Relaxed structures from a DFT study of interstitial H in amorphous In-Ga-Zn oxide (In:Ga:Zn = 2:3:1)

They can include metastable forms and reference structures, such as a clean host or a free molecule. Learned potentials proposed many of the starting structures, and made any amorphous part.

A periodic cell (Ga36HIn24O102Zn12, charge +1), relaxed in HSE06:
175
Lattice="12.9229 0 0 0 12.9229 0 0 0 12.9229" pbc="T T T"
O 3.506 2.339 0.114
O 7.379 8.41 0.084
Ga 2.835 4.098 0.24
Zn 6.177 4.471 0.495
O 1.757 7.744 0.545
Zn 1.24 11.337 0.621
O 8.619 2.658 0.715
O 1.134 4.552 0.659
Ga 9.494 4.257 0.844
O 8.033 5.495 0.819
O 6.261 1.119 1.035
Ga 12.113 8.825 0.982
Zn 10.189 11.444 1.01
O 3.651 12.542 1.026
O 5.67 10.972 1.072
Ga 2.604 1.069 1.176
O 11.611 2.296 1.214
Ga 2.879 9.072 1.169
O 10.397 9.539 1.2
Ga 7.016 12.293 1.247
O 0.973 0.261 1.304
O 4.506 8.374 1.288
Ga 12.116 0.578 1.353
Zn 4.759 6.566 1.535
O 3.736 4.971 1.589
O 8.819 12.814 1.593
In 6.39 9.124 1.797
O 0.105 10.213 1.827
Ga 7.304 2.339 1.927
In 1.019 6.261 1.851
O 12.082 7.243 1.901
O 6.104 3.694 2.209
O 8.125 10.014 2.613
O 2.852 10.283 2.572
O 11.277 12.322 2.558
O 2.83 2.104 2.697
O 9.821 4.416 2.699
Zn 7.853 6.011 2.745
O 6.329 7.185 2.735
Zn 11.479 3.044 2.908
Ga 9.629 9.056 2.863
In 4.466 11.583 2.862
O 12.612 4.73 2.955
O 6.503 12.395 3.131
H 1.955 2.012 3.186
In 4.158 3.694 3.204
In 11.066 6.125 3.361
O 9.32 7.274 3.373
In 9.572 0.307 3.519
O 1.957 7.179 3.501
Ga 12.349 10.754 3.509
O 7.96 1.919 3.625
O 0.496 2.099 3.687
O 5.671 9.866 3.862
Ga 0.789 3.856 4.103
Zn 2.384 9.29 4.101
O 10.819 9.814 4.092
Zn 7.349 10.867 4.185
O 2.473 4.435 4.309
O 4.291 0.199 4.355
O 10.615 1.963 4.374
O 4.717 5.794 4.428
In 6.213 1.01 4.515
In 5.504 7.907 4.548
O 7.52 5.141 4.601
In 9.01 3.464 4.676
O 12.753 12.116 4.73
O 5.349 2.955 4.8
Ga 2.941 6.261 4.761
O 0.577 9.661 4.764
O 8.687 12.095 4.978
O 12.153 6.471 5.076
In 12.56 1.209 5.33
O 3.599 8.237 5.318
Ga 5.89 4.638 5.362
O 10.053 5.138 5.397
In 8.573 6.681 5.683
O 8.654 8.752 5.705
O 12.897 3.693 5.776
In 0.482 7.823 5.846
O 2.792 10.826 5.799
Ga 1.071 11.392 5.909
In 3.373 0.899 5.98
In 10.486 9.602 6.195
Ga 11.707 5.11 6.322
O 1.415 0.448 6.429
O 2.079 6.203 6.394
O 6.509 7.536 6.35
O 6.661 0.5 6.478
O 8.133 3.173 6.64
O 3.161 2.804 6.837
Ga 3.328 9.372 6.83
Ga 8.439 12.21 6.808
In 1.591 4.208 7.029
O 7.068 10.853 7.006
O 5.498 4.974 7.096
O 11.949 8.552 7.156
O 11.71 1.057 7.26
Ga 7.485 9.022 7.291
O 10.04 11.307 7.327
O 0.049 11.055 7.443
O 1.697 8.61 7.452
Ga 7.245 1.827 7.635
O 10.881 3.907 7.613
O 12.839 5.75 7.64
O 4.084 0.038 7.737
O 8.616 6.011 7.715
Ga 5.532 11.756 7.694
Ga 9.093 4.24 7.833
Ga 5.667 6.612 7.945
O 4.598 10.132 7.947
O 8.702 0.736 8.044
O 4.038 7.528 8.136
Ga 12.097 12.445 8.22
Zn 1.9 1.195 8.333
Ga 11.88 2.577 8.347
Ga 2.309 6.839 8.274
O 9.09 8.99 8.267
In 4.359 3.639 8.413
Ga 0.131 9.443 8.448
O 0.758 2.811 8.471
O 6.221 2.714 8.841
O 2.601 4.924 8.761
O 6.649 8.001 8.862
Ga 9.85 10.575 9.115
O 6.117 12.685 9.197
O 0.667 0.012 9.354
Ga 12.479 6.087 9.392
In 8.844 7.249 9.45
Ga 9.666 0.848 9.612
O 3.341 2.043 9.571
O 8.948 3.742 9.599
O 5.348 5.363 9.639
O 11.498 9.766 9.581
O 10.874 12.354 9.624
Ga 4.383 0.46 9.696
O 1.053 7.157 9.691
In 4.836 8.944 9.668
O 1.383 9.833 9.829
O 10.931 6.889 9.926
O 11.096 2.032 9.962
O 8.332 11.158 9.98
In 1.55 3.626 10.325
In 7.022 4.111 10.28
O 12.525 4.533 10.32
Ga 1.58 11.563 10.36
O 3.336 12.026 10.466
Zn 10.611 4.013 10.672
Ga 7.203 12.576 10.728
O 7.914 5.993 10.864
O 3.646 7.691 10.882
Ga 11.122 8.495 10.872
O 8.469 1.028 10.962
Ga 4.338 6.002 11.085
O 9.307 8.635 11.07
O 5.673 10.167 11.069
In 12.426 0.628 11.178
O 5.372 0.371 11.445
In 1.636 8.382 11.4
O 3.06 4.716 11.462
In 7.727 9.882 11.587
O 0.632 2.321 11.705
O 0.559 11.9 11.812
O 6.073 3.299 11.922
O 12.45 8.574 12.105
In 4.382 11.383 12.263
Ga 7.407 6.72 12.434
O 7.655 11.804 12.429
O 10.766 4.429 12.529
O 5.569 6.115 12.544
Ga 5.245 1.795 12.551
O 2.615 10.139 12.579
O 11.033 0.047 12.756
Zn 9.267 1.002 12.788
Zn 12.525 3.559 12.886

A periodic cell (Ga36HIn24O102Zn12, charge +1), relaxed in r2SCAN:
175
Lattice="12.9229 0 0 0 12.9229 0 0 0 12.9229" pbc="T T T"
O 3.489 2.265 0.039
O 7.511 8.436 0.06
Ga 2.875 4.024 0.166
O 1.176 4.592 0.418
O 1.725 7.755 0.512
O 8.696 2.635 0.645
Zn 5.876 4.619 0.579
Zn 1.203 11.349 0.61
Ga 9.541 4.256 0.814
O 8.136 5.541 0.84
Ga 12.108 8.744 0.931
O 6.267 1.155 1.07
O 4.507 8.358 1.126
O 5.686 10.976 1.055
Zn 10.265 11.418 1.138
O 3.662 12.629 1.135
O 11.64 2.337 1.222
Ga 2.861 9.072 1.164
Ga 7.024 12.31 1.247
O 0.97 0.245 1.307
Ga 2.572 1.148 1.308
O 10.417 9.49 1.254
Ga 12.112 0.614 1.436
O 3.955 4.871 1.418
O 8.824 12.76 1.616
In 6.379 9.087 1.744
Ga 7.356 2.418 1.849
In 1.04 6.167 1.768
O 0.124 10.122 1.763
O 12.108 7.155 1.853
Zn 4.346 6.684 1.953
O 6.256 3.814 2.263
O 2.576 2.554 2.507
O 2.855 10.27 2.579
O 11.286 12.385 2.647
O 9.908 4.336 2.675
Zn 7.747 5.957 2.719
O 6.263 7.195 2.746
O 8.115 9.949 2.662
O 12.852 4.563 2.879
Ga 9.627 8.997 2.911
In 4.467 11.591 2.87
Zn 11.495 2.991 2.986
O 2.556 6.863 3.064
O 6.507 12.342 3.13
In 4.24 3.685 3.195
In 11.114 6 3.285
O 9.335 7.202 3.404
In 9.575 0.329 3.543
Ga 12.552 10.285 3.542
O 7.968 1.917 3.559
Ga 1.175 3.347 3.587
O 0.206 1.764 3.694
O 5.631 9.873 3.875
H 0.43 12.616 3.897
O 10.853 9.784 4.134
Zn 2.515 9.397 4.202
Zn 7.343 10.829 4.215
O 4.226 0.313 4.258
O 4.772 5.71 4.418
In 6.263 0.973 4.465
O 10.522 2.002 4.506
O 2.52 4.273 4.462
O 0.656 9.104 4.524
O 0.289 11.832 4.462
O 7.521 5.16 4.593
In 5.532 7.906 4.577
In 8.947 3.465 4.673
Ga 2.983 6.152 4.716
O 5.394 2.912 4.801
O 12.19 6.359 4.963
O 8.531 12.239 5.039
O 3.603 8.17 5.303
Ga 5.934 4.586 5.405
O 10.041 5.105 5.379
In 12.425 1.599 5.614
In 8.625 6.722 5.607
O 8.6 8.842 5.619
O 0.04 3.633 5.669
O 2.799 10.705 5.807
In 3.609 1.083 6.019
In 0.453 7.621 5.98
Ga 1.325 11.696 6.062
Ga 11.737 4.986 6.202
O 1.485 0.613 6.323
O 2.131 6.201 6.346
In 10.464 9.558 6.253
O 6.528 7.576 6.383
O 6.185 0.625 6.535
O 8.013 3.178 6.639
In 1.698 4.163 6.828
O 3.359 2.903 6.874
Ga 3.382 9.238 6.878
Ga 8.542 12.145 6.877
O 7.071 10.932 7.014
O 5.539 5.008 7.114
O 11.976 8.573 7.177
Ga 7.461 9.083 7.265
O 0.093 11.136 7.335
O 10.158 11.341 7.358
O 11.677 1.126 7.458
O 10.871 3.826 7.516
O 12.801 5.825 7.494
O 1.714 8.562 7.498
Ga 7.109 1.826 7.644
O 8.64 6.036 7.664
Ga 5.463 11.861 7.652
Ga 9.091 4.24 7.774
O 3.814 12.915 7.827
O 4.638 10.164 7.909
O 8.595 0.731 7.993
Ga 5.723 6.642 7.964
O 4.065 7.574 8.09
O 9.134 9.031 8.154
Ga 12.008 12.414 8.246
Zn 1.921 1.102 8.339
Ga 2.348 6.816 8.331
O 0.864 2.776 8.363
Ga 0.204 9.51 8.381
In 4.408 3.728 8.507
Ga 11.962 2.802 8.603
O 2.588 4.939 8.697
O 6.222 2.739 8.945
O 6.692 8.065 8.887
Ga 9.824 10.545 9.228
O 6.028 12.776 9.163
Ga 12.438 6.064 9.264
In 8.857 7.291 9.396
O 0.633 12.892 9.351
O 11.592 9.847 9.515
Ga 9.62 0.903 9.562
O 3.323 2.1 9.622
O 8.944 3.744 9.551
O 5.406 5.445 9.628
O 1.027 7.062 9.715
In 4.852 9.012 9.674
O 10.783 12.355 9.673
Ga 4.318 0.498 9.757
O 1.441 9.835 9.799
O 12.37 4.355 9.947
O 10.943 6.915 9.891
O 8.207 11.192 9.879
O 11.039 2.029 10.056
In 1.637 3.573 10.254
In 7.058 4.147 10.362
Ga 1.546 11.559 10.394
O 3.283 12.081 10.553
Zn 10.501 4.036 10.708
Ga 7.146 12.624 10.689
O 3.618 7.707 10.796
Ga 11.205 8.54 10.772
O 9.402 8.92 10.841
O 8.415 1.075 10.915
O 8.061 6.021 10.872
Ga 4.381 6.058 11.097
O 5.65 10.232 11.095
In 12.359 0.607 11.208
O 3.163 4.686 11.387
In 1.637 8.369 11.379
O 5.377 0.384 11.464
O 0.605 2.337 11.618
In 7.713 9.945 11.582
O 0.461 11.837 11.812
O 6.073 3.367 12.015
O 12.457 8.559 12.06
In 4.347 11.437 12.325
O 5.656 6.196 12.437
O 7.67 11.883 12.402
O 10.835 4.486 12.505
Ga 7.461 6.71 12.45
Ga 5.262 1.821 12.564
O 2.591 10.181 12.596
O 11.024 0.028 12.823
Zn 9.238 0.907 12.75
Zn 12.546 3.517 12.878

A periodic cell (Ga36HIn24O102Zn12, charge +1), relaxed in HSE06:
175
Lattice="12.9229 0 0 0 12.9229 0 0 0 12.9229" pbc="T T T"
O 3.508 2.273 0.048
O 7.443 8.403 0.08
Ga 2.88 4.026 0.168
O 1.196 4.62 0.447
O 1.681 7.806 0.509
Zn 5.883 4.597 0.571
Zn 1.228 11.373 0.617
O 8.717 2.645 0.685
Ga 9.53 4.279 0.833
O 8.108 5.536 0.85
Ga 12.121 8.752 0.905
O 6.298 1.137 1.036
O 4.482 8.339 1.135
Ga 2.86 9.09 1.146
O 5.677 10.973 1.059
Zn 10.313 11.449 1.132
O 3.673 12.629 1.118
O 11.692 2.37 1.238
O 10.435 9.515 1.228
Ga 7.037 12.295 1.236
O 0.992 0.272 1.315
Ga 2.599 1.153 1.304
O 3.962 4.864 1.419
Ga 12.14 0.648 1.451
O 8.836 12.76 1.602
In 6.343 9.075 1.737
O 0.12 10.136 1.748
In 1.04 6.198 1.767
O 12.114 7.17 1.848
Ga 7.357 2.394 1.853
Zn 4.337 6.674 1.984
O 6.22 3.755 2.249
O 2.605 2.543 2.521
O 8.095 9.913 2.624
O 2.87 10.273 2.579
O 11.294 12.44 2.645
O 9.933 4.37 2.683
Zn 7.77 6.037 2.72
O 6.239 7.212 2.782
In 4.482 11.595 2.841
O 12.877 4.584 2.896
Ga 9.627 9 2.857
Zn 11.509 3.029 2.992
O 2.55 6.845 3.063
O 6.505 12.371 3.116
In 4.25 3.69 3.197
In 11.126 6.031 3.283
O 9.352 7.214 3.373
In 9.574 0.335 3.534
Ga 12.563 10.243 3.53
O 7.977 1.924 3.567
Ga 1.199 3.354 3.558
O 0.23 1.786 3.735
O 5.618 9.886 3.864
H 0.368 12.588 3.927
O 10.851 9.77 4.089
Zn 2.527 9.415 4.214
Zn 7.344 10.832 4.154
O 4.26 0.288 4.277
O 4.755 5.7 4.409
In 6.267 0.989 4.472
O 10.52 2.018 4.491
O 2.523 4.258 4.478
O 0.67 9.065 4.491
O 0.267 11.79 4.473
O 7.524 5.169 4.584
In 5.524 7.941 4.596
In 8.956 3.485 4.662
Ga 2.972 6.152 4.717
O 5.396 2.911 4.815
O 12.172 6.376 4.966
O 8.627 12.117 4.967
O 3.598 8.167 5.317
Ga 5.935 4.599 5.386
O 10.035 5.114 5.4
In 12.392 1.656 5.615
In 8.624 6.699 5.633
O 8.592 8.781 5.642
O 0.022 3.665 5.712
O 2.742 10.671 5.856
In 3.512 1.041 5.963
In 0.405 7.649 5.991
Ga 1.275 11.67 6.082
Ga 11.735 5.024 6.221
In 10.396 9.642 6.183
O 2.092 6.202 6.329
O 1.465 0.579 6.362
O 6.497 7.561 6.386
O 6.621 0.544 6.474
O 8.07 3.226 6.633
In 1.714 4.161 6.797
Ga 8.364 12.245 6.799
O 3.309 2.833 6.878
Ga 3.328 9.194 6.917
O 7.003 10.867 7
O 5.512 4.991 7.094
O 11.925 8.682 7.105
Ga 7.455 9.042 7.277
O 9.975 11.35 7.297
O 0.052 11.178 7.382
O 11.712 1.187 7.464
O 12.769 5.913 7.503
O 1.648 8.544 7.529
Ga 7.226 1.87 7.638
O 10.89 3.881 7.554
O 3.999 0.008 7.714
O 8.626 6.043 7.68
Ga 5.46 11.732 7.713
Ga 9.113 4.27 7.792
O 8.669 0.765 8.037
Ga 5.672 6.622 7.954
O 4.548 10.112 7.988
O 4.013 7.539 8.092
O 9.08 9.011 8.208
Ga 2.3 6.79 8.319
Ga 12.111 12.528 8.294
Zn 1.955 1.192 8.354
O 0.866 2.827 8.382
Ga 0.111 9.535 8.393
In 4.411 3.688 8.467
Ga 11.968 2.845 8.627
O 2.593 4.916 8.663
O 6.234 2.721 8.898
O 6.638 8.017 8.888
Ga 9.817 10.621 9.087
O 6.072 12.69 9.18
Ga 12.419 6.084 9.277
O 0.706 0.027 9.376
In 8.819 7.269 9.419
O 11.483 9.811 9.521
Ga 9.668 0.899 9.586
O 3.371 2.059 9.586
O 8.937 3.733 9.554
O 5.371 5.401 9.612
O 10.833 12.359 9.62
Ga 4.382 0.476 9.729
In 4.849 8.962 9.712
O 1.042 7.009 9.751
O 1.345 9.846 9.817
O 10.918 6.899 9.885
O 8.278 11.151 9.945
O 12.366 4.379 9.96
O 11.082 2.03 10.079
In 1.623 3.64 10.243
In 7.037 4.127 10.343
Ga 1.581 11.565 10.394
O 3.333 12.041 10.487
Zn 10.483 4.071 10.716
Ga 7.198 12.583 10.703
O 3.6 7.691 10.814
Ga 11.11 8.521 10.793
O 8.464 1.027 10.945
O 8.021 5.968 10.869
O 9.305 8.681 10.998
Ga 4.37 6.037 11.084
O 5.668 10.188 11.104
In 12.43 0.671 11.246
O 3.139 4.679 11.383
In 1.603 8.364 11.365
O 5.388 0.376 11.45
O 0.643 2.402 11.624
In 7.731 9.898 11.601
O 0.525 11.905 11.813
O 6.086 3.344 12.001
O 12.421 8.558 12.031
In 4.378 11.427 12.297
O 5.643 6.166 12.416
Ga 7.446 6.695 12.436
O 7.654 11.828 12.41
O 10.818 4.496 12.519
Ga 5.272 1.806 12.554
O 2.611 10.202 12.583
O 11.077 0.075 12.824
Zn 9.275 0.935 12.773
Zn 12.553 3.57 12.887

A periodic cell (Ga36HIn24O102Zn12, charge +1), relaxed in r2SCAN:
175
Lattice="12.9229 0 0 0 12.9229 0 0 0 12.9229" pbc="T T T"
O 7.412 8.423 0.117
Ga 2.904 4.01 0.278
Zn 6.106 4.51 0.566
O 1.782 7.669 0.63
Zn 1.164 11.333 0.604
O 8.66 2.665 0.678
Ga 9.528 4.271 0.841
O 8.063 5.506 0.829
Ga 12.097 8.813 1.019
Zn 10.284 11.475 1.041
O 6.286 1.13 1.086
O 1.236 4.265 1.091
O 5.706 10.969 1.087
O 3.708 12.571 1.079
O 0.997 0.277 1.215
Ga 2.64 1.083 1.219
O 11.552 2.385 1.239
O 10.396 9.551 1.235
Ga 2.831 9.079 1.251
Ga 7.057 12.288 1.281
O 4.487 8.424 1.37
Ga 12.188 0.713 1.539
O 3.95 4.914 1.5
Zn 4.755 6.619 1.5
O 8.853 12.814 1.63
In 6.419 9.128 1.847
Ga 7.378 2.351 1.925
O 12.036 7.205 1.922
O 0.114 10.191 1.856
In 0.98 6.268 1.992
O 6.268 3.759 2.294
O 2.809 2.346 2.532
O 2.83 10.334 2.612
O 11.323 12.34 2.611
O 9.814 4.416 2.713
O 8.142 10.031 2.679
Zn 7.822 5.95 2.76
O 6.324 7.169 2.754
Ga 9.636 9.052 2.914
In 4.492 11.591 2.887
Zn 11.418 3.092 3.005
Ga 1.281 3.393 2.959
In 4.294 3.685 3.218
O 12.706 4.687 3.193
O 6.536 12.361 3.169
O 0.196 1.971 3.435
In 11.047 6.083 3.415
O 9.292 7.262 3.419
In 9.588 0.289 3.571
O 7.975 1.895 3.637
O 1.873 7.217 3.639
Ga 12.37 10.765 3.555
O 5.677 9.868 3.908
O 2.424 4.363 4.111
O 10.841 9.81 4.129
Zn 2.467 9.411 4.2
O 4.264 0.296 4.286
Zn 7.36 10.84 4.275
In 6.241 0.988 4.529
O 10.556 1.962 4.475
O 4.699 5.757 4.466
O 7.505 5.143 4.639
In 5.476 7.884 4.573
In 8.958 3.434 4.748
Ga 2.887 6.109 4.704
H 0 4.116 4.771
O 0.615 9.715 4.783
O 12.721 12.135 4.794
O 5.394 2.94 4.869
O 8.642 12.141 5.057
O 11.993 6.592 5.178
In 12.553 1.267 5.304
Ga 5.903 4.629 5.434
O 10.018 5.109 5.417
O 3.613 8.294 5.362
O 12.799 3.731 5.685
In 8.574 6.716 5.669
O 8.656 8.809 5.712
In 0.558 7.824 5.773
O 2.827 10.899 5.825
Ga 1.093 11.462 5.941
In 3.42 0.983 5.975
In 10.545 9.535 6.252
O 1.427 0.538 6.383
Ga 11.632 5.169 6.391
O 2.097 6.173 6.366
O 6.525 7.555 6.381
O 6.446 0.503 6.547
O 8.055 3.141 6.704
O 3.211 2.897 6.801
Ga 3.371 9.426 6.856
Ga 8.551 12.149 6.892
In 1.567 4.196 6.954
O 7.117 10.888 7.058
O 5.532 5.002 7.159
O 12.046 8.521 7.188
O 11.698 1.046 7.268
Ga 7.506 9.053 7.318
O 1.756 8.603 7.438
O 10.168 11.303 7.382
O 0.132 11.07 7.498
O 10.853 3.898 7.644
Ga 7.163 1.772 7.706
O 12.863 5.69 7.658
O 8.63 6.013 7.723
Ga 5.537 11.864 7.666
O 3.969 0.078 7.809
Ga 9.052 4.221 7.867
Ga 5.704 6.648 7.983
O 4.648 10.197 7.953
O 8.677 0.717 8.057
O 4.07 7.55 8.179
Ga 12.056 12.415 8.225
Zn 1.894 1.154 8.318
Ga 2.336 6.845 8.268
O 9.155 9 8.258
Ga 11.869 2.556 8.364
O 0.753 2.806 8.408
In 4.353 3.687 8.444
Ga 0.215 9.417 8.461
O 2.58 4.943 8.757
O 6.192 2.716 8.921
O 6.689 8.038 8.902
Ga 9.892 10.557 9.195
O 6.114 12.766 9.192
O 0.648 0.038 9.373
Ga 12.52 6.075 9.412
In 8.872 7.259 9.459
Ga 9.661 0.865 9.638
O 3.293 2.098 9.601
O 8.951 3.736 9.643
O 11.571 9.768 9.609
Ga 4.359 0.5 9.739
O 5.327 5.373 9.701
O 1.054 7.201 9.678
In 4.838 8.989 9.688
O 10.862 12.357 9.678
O 1.484 9.831 9.826
O 10.959 6.872 9.945
O 11.099 2.045 9.997
O 8.314 11.158 9.966
In 1.587 3.584 10.299
In 7.022 4.124 10.341
Ga 1.569 11.576 10.348
O 12.564 4.528 10.363
O 3.314 12.079 10.539
Zn 10.628 4.04 10.683
Ga 7.194 12.587 10.742
O 7.951 6.007 10.882
O 3.653 7.724 10.931
Ga 11.178 8.484 10.884
O 8.462 1.047 10.984
Ga 4.31 6.02 11.137
O 9.36 8.694 11.05
O 5.681 10.21 11.095
In 12.423 0.617 11.247
In 1.66 8.392 11.438
O 5.405 0.361 11.466
O 2.939 4.809 11.558
In 7.747 9.901 11.62
O 0.649 2.34 11.746
O 0.49 11.808 11.784
O 6.055 3.333 11.988
O 12.485 8.543 12.148
In 4.37 11.386 12.314
O 7.698 11.832 12.45
O 10.82 4.505 12.537
O 5.591 6.163 12.545
Ga 7.436 6.728 12.457
Ga 5.285 1.781 12.578
O 2.584 10.123 12.639
Zn 9.311 0.99 12.806
O 11.079 0.091 12.857
O 3.509 2.267 12.906
Zn 12.512 3.532 12.875

A periodic cell (Ga36HIn24O102Zn12, charge +1), relaxed in HSE06:
175
Lattice="12.9229 0 0 0 12.9229 0 0 0 12.9229" pbc="T T T"
O 7.386 8.41 0.114
Ga 2.91 4.001 0.286
Zn 6.129 4.492 0.548
O 1.763 7.691 0.607
Zn 1.197 11.353 0.622
O 8.676 2.664 0.714
O 8.071 5.508 0.834
Ga 9.535 4.27 0.866
Ga 12.109 8.817 1.013
Zn 10.271 11.478 1.049
O 6.297 1.129 1.067
O 1.251 4.281 1.104
O 5.694 10.975 1.091
O 3.687 12.556 1.083
Ga 2.65 1.088 1.239
Ga 2.844 9.075 1.23
O 10.41 9.554 1.235
O 1.001 0.295 1.252
O 11.595 2.378 1.276
O 4.493 8.416 1.316
Ga 7.046 12.29 1.276
Ga 12.172 0.684 1.498
O 3.956 4.912 1.496
Zn 4.768 6.616 1.487
O 8.845 12.811 1.631
In 6.399 9.127 1.83
Ga 7.375 2.34 1.933
O 12.06 7.21 1.918
O 0.112 10.202 1.855
In 0.997 6.281 1.976
O 6.255 3.738 2.277
O 2.823 2.368 2.532
O 2.85 10.304 2.614
O 11.313 12.351 2.609
O 9.852 4.42 2.726
O 8.132 10.002 2.653
Zn 7.835 5.999 2.759
O 6.313 7.184 2.759
Ga 9.637 9.049 2.895
In 4.488 11.585 2.883
Zn 11.464 3.089 3.036
Ga 1.307 3.419 2.991
In 4.304 3.703 3.217
O 12.732 4.709 3.2
O 6.519 12.38 3.162
In 11.072 6.093 3.407
O 9.32 7.263 3.401
O 0.241 2.018 3.523
Ga 12.367 10.757 3.549
In 9.581 0.297 3.567
O 7.975 1.902 3.646
O 1.953 7.217 3.566
O 5.669 9.865 3.887
O 2.456 4.377 4.13
O 10.831 9.819 4.116
Zn 2.443 9.362 4.186
Zn 7.355 10.848 4.226
O 4.276 0.278 4.31
In 6.236 0.999 4.535
O 10.558 1.95 4.473
O 4.711 5.772 4.475
O 7.521 5.151 4.635
In 5.476 7.898 4.574
In 8.98 3.444 4.736
Ga 2.898 6.136 4.705
H 0.011 4.14 4.789
O 0.601 9.686 4.789
O 12.742 12.122 4.779
O 5.408 2.953 4.858
O 8.677 12.089 5.017
O 12.001 6.603 5.169
In 12.556 1.239 5.312
Ga 5.913 4.642 5.423
O 10.029 5.116 5.428
O 3.613 8.282 5.372
O 12.809 3.775 5.704
In 8.584 6.697 5.686
O 8.661 8.767 5.73
In 0.51 7.836 5.838
O 2.8 10.864 5.852
Ga 1.078 11.43 5.946
In 3.391 0.94 5.974
In 10.503 9.593 6.22
O 1.421 0.509 6.411
Ga 11.645 5.193 6.395
O 2.083 6.179 6.356
O 6.512 7.549 6.371
O 6.636 0.492 6.511
O 8.105 3.173 6.695
O 3.188 2.854 6.809
Ga 8.451 12.2 6.846
In 1.585 4.2 6.936
Ga 3.34 9.39 6.875
O 7.069 10.856 7.04
O 5.526 4.99 7.151
O 11.986 8.582 7.182
O 11.723 1.079 7.272
Ga 7.492 9.029 7.315
O 10.057 11.306 7.354
O 1.711 8.594 7.469
O 0.09 11.091 7.497
Ga 7.222 1.811 7.682
O 10.876 3.942 7.671
O 12.864 5.762 7.654
O 8.639 6.026 7.73
Ga 5.529 11.778 7.712
O 4.067 0.063 7.751
Ga 9.075 4.246 7.874
Ga 5.668 6.641 7.961
O 4.596 10.154 8
O 8.698 0.735 8.072
O 4.035 7.527 8.18
Ga 12.097 12.471 8.248
Zn 1.892 1.206 8.325
Ga 2.305 6.829 8.277
O 9.099 8.996 8.292
Ga 11.872 2.588 8.374
O 0.753 2.841 8.412
In 4.353 3.66 8.428
Ga 0.15 9.455 8.472
O 2.578 4.92 8.74
O 6.204 2.714 8.883
O 6.65 8.007 8.891
Ga 9.862 10.582 9.144
O 6.118 12.71 9.208
O 0.67 0.054 9.384
Ga 12.498 6.098 9.411
In 8.857 7.258 9.47
Ga 9.671 0.858 9.64
O 3.32 2.063 9.572
O 8.941 3.745 9.64
O 11.511 9.773 9.614
O 10.874 12.363 9.648
Ga 4.379 0.475 9.719
O 5.302 5.338 9.697
O 1.068 7.16 9.719
In 4.84 8.948 9.709
O 1.408 9.84 9.846
O 10.946 6.892 9.946
O 11.107 2.041 9.995
O 8.329 11.152 10.001
In 1.56 3.634 10.293
In 7.007 4.123 10.319
O 12.536 4.538 10.331
Ga 1.578 11.579 10.363
O 3.331 12.052 10.511
Zn 10.615 4.042 10.696
Ga 7.207 12.573 10.75
O 7.927 5.999 10.872
O 3.644 7.704 10.931
Ga 11.136 8.497 10.897
O 8.479 1.024 10.991
Ga 4.304 6.002 11.134
O 9.32 8.636 11.1
O 5.676 10.177 11.105
In 12.444 0.648 11.245
In 1.645 8.389 11.433
O 5.402 0.352 11.462
O 2.936 4.789 11.559
In 7.739 9.887 11.626
O 0.645 2.375 11.727
O 0.53 11.873 11.804
O 6.082 3.312 11.973
O 12.464 8.559 12.139
In 4.378 11.381 12.305
O 5.595 6.14 12.534
Ga 7.437 6.72 12.452
O 7.682 11.81 12.457
Ga 5.29 1.776 12.564
O 10.819 4.48 12.554
O 2.59 10.132 12.629
O 11.088 0.106 12.841
Zn 9.302 0.994 12.812
O 3.52 2.262 12.92
Zn 12.524 3.535 12.911
